Relaxed surfaces of Sc3Fe2RuGa9 (P4/mmm)

Miller indices refer to the conventional cell with roughly a = 6.2 Å, c = 6.2 Å. A slab's termination, or an adsorbate's site, needn't be the most stable one. Unless it was free, the lattice is the bulk crystal's, which may come from another functional.

A (101) slab (6 Fe, 27 Ga, 3 Ru and 9 Sc atoms), relaxed in r2SCAN with the first 15 atoms held:
45
Lattice="6.1386 0 0 0 8.7607 0 0 0 26.1746" pbc="T T F"
Ga 1.331 4.476 11.83
Ga 4.807 4.476 11.83
Fe 0 2.309 12.138
Sc 3.069 2.309 12.138
Ru 0 6.689 12.138
Sc 3.069 6.689 12.138
Ga 1.331 0.142 12.446
Ga 4.807 0.142 12.446
Fe 3.069 0.158 14.327
Ga 1.331 2.04 14.31
Ga 4.807 2.04 14.31
Sc 0 4.539 14.327
Ga 3.069 4.539 14.327
Ga 1.331 7.037 14.345
Ga 4.807 7.037 14.345
Ga 1.299 8.693 7.238
Ga 4.839 8.693 7.238
Fe 0 6.537 7.699
Sc 3.069 6.597 7.845
Ru 0 2.049 7.892
Sc 3.069 2.055 7.86
Ga 1.308 4.315 7.871
Ga 4.83 4.315 7.871
Ga 3.069 0.004 9.947
Sc 0 0.128 9.898
Fe 3.069 4.466 9.904
Ga 1.311 6.318 9.911
Ga 4.828 6.318 9.911
Ga 1.331 2.601 9.973
Ga 4.808 2.601 9.973
Ga 1.387 0.181 16.245
Ga 4.752 0.181 16.245
Ru 0 2.383 16.498
Sc 3.069 2.469 16.47
Sc 3.069 6.694 16.454
Fe 0 6.785 16.516
Ga 1.274 4.596 16.939
Ga 4.864 4.596 16.939
Sc 0 0.301 18.633
Fe 3.069 4.694 18.672
Ga 3.069 0.232 18.91
Ga 1.393 2.762 18.919
Ga 4.745 2.762 18.919
Ga 1.352 6.529 18.876
Ga 4.787 6.529 18.876

A (110) slab (6 Fe, 27 Ga, 3 Ru and 9 Sc atoms), relaxed in r2SCAN with the first 15 atoms held:
45
Lattice="6.2504 0 0 0 8.6813 0 0 0 26.0394" pbc="T T F"
Ru 3.125 0 11.791
Ga 1.33 1.883 11.791
Ga 4.92 1.883 11.791
Sc 0 4.341 11.791
Ga 3.125 4.341 11.791
Ga 1.33 6.799 11.791
Ga 4.92 6.799 11.791
Ga 1.33 0 13.673
Ga 4.92 0 13.673
Fe 0 2.17 13.961
Sc 3.125 2.17 13.961
Fe 0 6.511 13.961
Sc 3.125 6.511 13.961
Ga 1.33 4.341 14.249
Ga 4.92 4.341 14.249
Ga 3.125 0 7.223
Ga 1.435 2.45 7.253
Ga 4.815 2.45 7.253
Ga 1.435 6.231 7.254
Ga 4.816 6.231 7.254
Sc 0 0 7.488
Ru 3.125 4.341 7.598
Ga 1.251 4.341 9.216
Ga 5 4.341 9.216
Fe 0 2.15 9.612
Fe 0 6.532 9.612
Sc 3.125 2.289 9.658
Sc 3.125 6.392 9.658
Ga 1.403 0 9.848
Ga 4.847 0 9.848
Sc 0 0 16.072
Ga 1.325 2.492 16.146
Ga 4.925 2.492 16.146
Ru 3.125 4.341 16.12
Ga 1.325 6.189 16.146
Ga 4.925 6.189 16.146
Ga 3.125 0 16.175
Sc 3.125 2.199 18.232
Ga 1.284 4.341 18.214
Ga 4.966 4.341 18.214
Sc 3.125 6.483 18.232
Fe 0 2.105 18.285
Fe 0 6.578 18.284
Ga 1.392 0 18.676
Ga 4.858 0 18.676

A (111) slab (12 Fe, 54 Ga, 6 Ru and 18 Sc atoms, net moment 0.2 μB), relaxed in r2SCAN with the first 36 atoms held:
90
Lattice="8.7607 0 0 0.1582 15.0816 0 0 0 25.5958" pbc="T T F"
Sc 2.309 1.317 11.015
Sc 6.689 1.317 11.015
Sc 4.539 5.087 11.015
Sc 2.388 8.858 11.015
Sc 6.768 8.858 11.015
Sc 0.237 12.628 11.015
Ga 2.04 3.994 11.774
Ga 7.037 4.014 11.803
Ga 0.175 7.264 11.774
Ga 6.499 11.534 11.774
Ga 2.736 11.555 11.803
Ga 4.634 14.805 11.774
Ga 0.142 0.081 12.275
Ga 4.601 7.622 12.275
Fe 0.158 2.589 12.798
Ga 4.539 2.589 12.798
Ru 2.388 6.359 12.798
Fe 6.768 6.359 12.798
Ga 0.237 10.13 12.798
Fe 4.618 10.13 12.798
Fe 2.467 13.9 12.798
Ru 6.847 13.9 12.798
Ga 0.175 5.097 13.32
Ga 4.634 12.638 13.32
Ga 2.04 1.164 13.793
Ga 7.037 1.184 13.822
Ga 4.601 5.454 13.822
Ga 2.736 8.725 13.822
Ga 6.499 8.704 13.793
Ga 0.3 12.995 13.822
Sc 4.539 0.09 14.581
Sc 2.388 3.861 14.581
Sc 6.768 3.861 14.581
Sc 0.237 7.631 14.581
Sc 2.467 11.401 14.581
Sc 6.847 11.401 14.581
Sc 8.741 2.43 7.737
Sc 4.447 10.031 7.71
Sc 2.274 13.805 7.723
Ga 2.612 1.485 8.054
Ga 1.973 8.823 8.128
Ga 7.004 8.838 8.132
Ga 8.789 12.23 8.13
Ga 6.236 1.267 8.151
Ga 4.556 4.71 8.207
Ga 4.69 12.673 8.496
Ga 0.118 5.103 8.599
Ga 4.43 7.46 9.025
Ga 8.708 14.927 8.971
Fe 2.279 3.767 9.137
Fe 6.706 11.261 9.133
Fe 4.354 0.018 9.168
Fe 0.117 7.581 9.205
Ru 2.361 11.33 9.213
Ru 6.686 3.699 9.264
Ga 0.169 10.076 9.609
Ga 4.466 2.505 9.654
Ga 6.915 6.197 9.917
Ga 2.085 6.183 10.033
Ga 6.515 13.713 10.061
Ga 0.157 2.931 10.323
Ga 4.584 10.491 10.301
Ga 2.765 13.678 10.314
Ga 2.762 6.565 15.321
Ga 2.161 14.078 15.279
Ga 7.233 14.118 15.331
Ga 0.196 2.334 15.593
Ga 6.579 6.461 15.61
Ga 4.627 9.864 15.582
Ga 4.596 2.625 15.901
Ga 0.332 10.173 16.014
Ru 2.453 1.302 16.328
Ru 6.915 8.901 16.275
Fe 6.755 1.341 16.445
Ga 4.688 12.528 16.446
Ga 0.143 5.042 16.527
Fe 4.568 5.118 16.469
Fe 2.457 8.824 16.454
Fe 0.327 12.675 16.485
Ga 0.202 0.198 17.097
Ga 4.761 7.687 17.072
Ga 6.523 3.721 17.41
Ga 2.561 3.525 17.486
Ga 0.104 7.883 17.474
Ga 2.372 11.134 17.474
Ga 7.001 11.092 17.469
Ga 4.601 0.585 17.55
Sc 2.379 6.302 17.906
Sc 2.65 13.912 17.888
Sc 6.811 13.853 17.906

A (001) slab (4 Fe, 18 Ga, 2 Ru and 6 Sc atoms), relaxed in r2SCAN with the first 11 atoms held:
30
Lattice="6.1386 0 0 0 6.1386 0 0 0 25.606" pbc="T T F"
Ru 0 0 11.906
Sc 3.069 0 11.906
Sc 0 3.069 11.906
Ga 3.069 3.069 11.906
Ga 1.331 1.331 13.7
Ga 4.807 1.331 13.7
Ga 1.331 4.807 13.7
Ga 4.807 4.807 13.7
Fe 3.069 0 15.031
Fe 0 3.069 15.031
Sc 3.069 3.069 15.031
Ga 1.302 1.301 7.443
Ga 4.837 1.301 7.443
Ga 1.302 4.837 7.443
Ga 4.837 4.837 7.443
Fe 3.069 0 8.677
Fe 0 3.069 8.675
Sc 3.069 3.069 8.849
Ga 1.326 1.327 10.111
Ga 4.812 1.327 10.111
Ga 1.326 4.812 10.111
Ga 4.812 4.812 10.111
Ga 1.359 1.36 16.403
Ga 4.779 1.36 16.403
Ga 1.359 4.779 16.403
Ga 4.779 4.779 16.403
Ru 0 0 17.995
Ga 3.069 3.069 18.122
Sc 3.069 0 18.169
Sc 0 3.069 18.17
